Relaxed structures: F-43m GaN(110) on Pna21 BeSiN2(010)

3 cells of GaN(110) on 2 of BeSiN2(010), with [001] along [001]; the film is strained by +4.2% and +3.9% in the plane and −1.7% along its normal. The learned potential PET-MAD placed the film on the substrate, for up to three pairs of terminations. DFT then relaxed up to 6 Å on each side of the interface, with the rest of the substrate held and the rest of the film rigid, and the same atoms of each slab alone.

The strained slab of F-43m GaN(110) alone (36 Ga and 36 N atoms), relaxed in r2SCAN+rVV10:
72
Lattice="4.6722 0 0 0 9.9389 0 0 0 30.24" pbc="T T F"
N 0.738 3.173 6.581
N 0.738 6.486 6.581
N 0.739 9.799 6.581
Ga 1.585 1.516 6.781
Ga 1.585 4.83 6.781
Ga 1.585 8.142 6.781
Ga 4.138 3.173 8.046
Ga 4.138 6.486 8.046
Ga 4.138 9.799 8.046
N 3.037 1.517 8.078
N 3.037 4.83 8.078
N 3.037 8.143 8.078
Ga 1.814 1.517 9.678
N 0.675 3.174 9.66
Ga 1.814 4.83 9.678
N 0.675 6.487 9.66
Ga 1.814 8.143 9.678
N 0.675 9.8 9.66
N 3.02 1.518 11.218
Ga 4.158 3.175 11.212
N 3.02 4.831 11.218
Ga 4.159 6.487 11.212
N 3.02 8.144 11.218
Ga 4.158 9.8 11.212
Ga 1.819 1.519 12.775
N 0.68 3.175 12.774
Ga 1.819 4.832 12.775
N 0.68 6.488 12.774
Ga 1.819 8.145 12.775
N 0.68 9.801 12.774
N 3.016 1.519 14.337
Ga 4.155 3.175 14.338
N 3.016 4.832 14.337
Ga 4.155 6.488 14.338
N 3.016 8.145 14.337
Ga 4.155 9.801 14.338
Ga 1.819 1.519 15.9
N 0.68 3.175 15.9
Ga 1.819 4.832 15.9
N 0.68 6.488 15.9
Ga 1.819 8.145 15.9
N 0.68 9.801 15.9
N 3.016 1.519 17.463
Ga 4.155 3.175 17.463
N 3.016 4.832 17.463
Ga 4.155 6.488 17.463
N 3.016 8.145 17.463
Ga 4.155 9.801 17.463
Ga 1.819 1.519 19.026
N 0.68 3.175 19.026
Ga 1.819 4.832 19.026
N 0.68 6.488 19.026
Ga 1.819 8.145 19.026
N 0.68 9.801 19.026
N 3.005 1.519 20.588
Ga 4.146 3.176 20.561
N 3.005 4.832 20.588
Ga 4.146 6.489 20.561
N 3.005 8.145 20.588
Ga 4.146 9.802 20.561
Ga 1.798 1.519 22.2
N 0.696 3.176 22.166
Ga 1.798 4.832 22.2
N 0.696 6.489 22.166
Ga 1.798 8.145 22.2
N 0.696 9.802 22.166
Ga 3.921 3.175 23.458
Ga 3.921 6.488 23.458
Ga 3.921 9.801 23.458
N 3.079 1.518 23.66
N 3.079 4.831 23.66
N 3.079 8.144 23.66

The interface (24 Be, 36 Ga, 84 N and 24 Si atoms), relaxed in r2SCAN+rVV10:
168
Lattice="4.6722 0 0 0 9.9389 0 0 0 48" pbc="T T F"
N 0.619 0.455 6.844
N 2.988 2.101 6.78
N 0.619 5.425 6.844
N 2.988 7.07 6.78
Si 2.255 0.672 7.033
Be 4.55 1.942 6.988
Si 2.255 5.641 7.033
Be 4.55 6.911 6.988
Be 2.351 2.931 8.134
Be 2.351 7.9 8.134
N 0.571 2.904 8.225
Si 0.01 4.538 8.187
N 2.936 4.565 8.176
N 0.571 7.874 8.225
Si 0.01 9.508 8.187
N 2.936 9.535 8.176
N 0.56 0.411 9.634
N 0.56 5.381 9.634
Be 2.334 0.413 9.693
Si 0.004 2.058 9.659
N 2.931 2.089 9.672
Be 2.334 5.383 9.693
Si 0.004 7.027 9.659
N 2.931 7.059 9.672
N 0.593 2.878 11.066
Si 2.339 2.907 11.08
N 2.9 4.547 11.098
Be 0.002 4.559 11.081
N 0.593 7.847 11.066
Si 2.339 7.876 11.08
Be 0.002 9.529 11.081
N 2.9 9.517 11.098
N 0.59 0.394 12.532
Si 2.339 0.422 12.514
Be 0.002 2.075 12.513
N 2.9 2.062 12.497
N 0.59 5.363 12.532
Si 2.339 5.391 12.514
Be 0.002 7.044 12.513
N 2.9 7.032 12.497
Si 0.003 4.548 13.95
N 2.926 4.576 13.933
Si 0.003 9.517 13.95
N 2.926 9.545 13.933
N 0.564 2.907 13.968
Be 2.338 2.895 13.951
N 0.564 7.876 13.968
Be 2.338 7.864 13.951
N 0.564 0.422 15.366
Be 2.338 0.41 15.383
Si 0.003 2.063 15.384
N 2.926 2.091 15.401
N 0.564 5.392 15.366
Be 2.338 5.38 15.383
Si 0.003 7.032 15.384
N 2.926 7.06 15.401
N 0.59 2.878 16.802
Si 2.339 2.907 16.819
N 2.9 4.547 16.837
Be 0.002 4.559 16.82
N 0.59 7.848 16.802
Si 2.339 7.876 16.819
Be 0.002 9.529 16.82
N 2.9 9.517 16.837
N 0.589 0.391 18.24
Si 2.338 0.422 18.25
N 2.896 2.065 18.246
Be 4.668 2.071 18.246
N 2.9 7.034 18.243
N 0.591 5.368 18.259
Si 2.342 5.393 18.256
Be 0 7.04 18.254
Si 0.002 9.505 19.644
N 0.553 2.908 19.703
Be 2.329 2.9 19.725
Si 4.671 4.548 19.661
N 2.926 4.578 19.671
N 0.562 7.86 19.719
Be 2.34 7.863 19.717
N 2.93 9.543 19.659
N 0.602 0.447 21.017
Be 2.364 0.46 21.145
Si 4.639 2.051 21.104
N 0.58 5.373 21.103
Si 4.671 7.014 21.15
N 2.9 2.092 21.211
Be 2.363 5.371 21.198
N 2.927 7.039 21.198
Be 4.544 4.378 22.239
Be 0.024 9.458 22.239
N 0.532 2.881 22.533
N 0.631 7.875 22.519
N 2.989 9.517 22.474
N 2.985 4.515 22.556
Si 2.351 7.882 22.627
Si 2.278 2.918 22.694
N 3.955 0.055 23.563
Ga 4.34 1.886 24.151
N 2.51 2.243 24.249
N 2.877 7.251 24.154
Ga 3.353 5.312 24.436
Ga 4.417 8.348 24.354
Ga 1.795 3.88 25.644
N 0.424 5.552 25.624
Ga 1.765 0.773 25.711
N 0.503 2.236 25.824
Ga 1.719 7.089 25.797
N 0.775 8.841 25.822
N 2.932 0.545 27.242
Ga 4.007 2.227 27.335
N 2.873 3.822 27.342
Ga 4.025 5.465 27.266
N 2.936 7.159 27.303
Ga 4.068 8.832 27.293
Ga 1.702 0.528 28.835
N 0.562 5.498 28.834
Ga 1.704 7.149 28.848
N 0.567 2.172 28.862
Ga 1.685 3.837 28.858
N 0.57 8.816 28.852
N 2.897 0.521 30.403
Ga 4.037 2.177 30.403
N 2.897 3.834 30.403
Ga 4.037 5.49 30.403
N 2.897 7.147 30.403
Ga 4.037 8.803 30.403
Ga 1.7 0.52 31.966
N 0.561 2.177 31.966
Ga 1.7 3.833 31.966
N 0.561 5.49 31.966
Ga 1.7 7.146 31.966
N 0.561 8.803 31.966
N 2.897 0.521 33.529
Ga 4.037 2.177 33.529
N 2.897 3.834 33.529
Ga 4.037 5.49 33.529
N 2.897 7.147 33.529
Ga 4.037 8.803 33.529
Ga 1.7 0.52 35.092
N 0.561 2.177 35.091
Ga 1.7 3.833 35.092
N 0.561 5.49 35.091
Ga 1.7 7.146 35.092
N 0.561 8.803 35.091
N 2.897 0.521 36.654
Ga 4.037 2.177 36.655
N 2.897 3.834 36.654
Ga 4.037 5.49 36.655
N 2.897 7.147 36.654
Ga 4.037 8.803 36.655
Ga 1.691 0.521 38.189
N 0.55 2.177 38.216
Ga 1.691 3.834 38.189
N 0.55 5.49 38.216
Ga 1.691 7.147 38.189
N 0.55 8.803 38.216
N 2.914 0.521 39.794
Ga 4.015 2.178 39.828
N 2.914 3.834 39.794
Ga 4.015 5.491 39.828
N 2.914 7.147 39.794
Ga 4.015 8.804 39.828
Ga 1.466 0.521 41.087
Ga 1.466 3.834 41.087
Ga 1.466 7.147 41.087
N 0.624 2.176 41.288
N 0.624 5.489 41.288
N 0.624 8.802 41.288
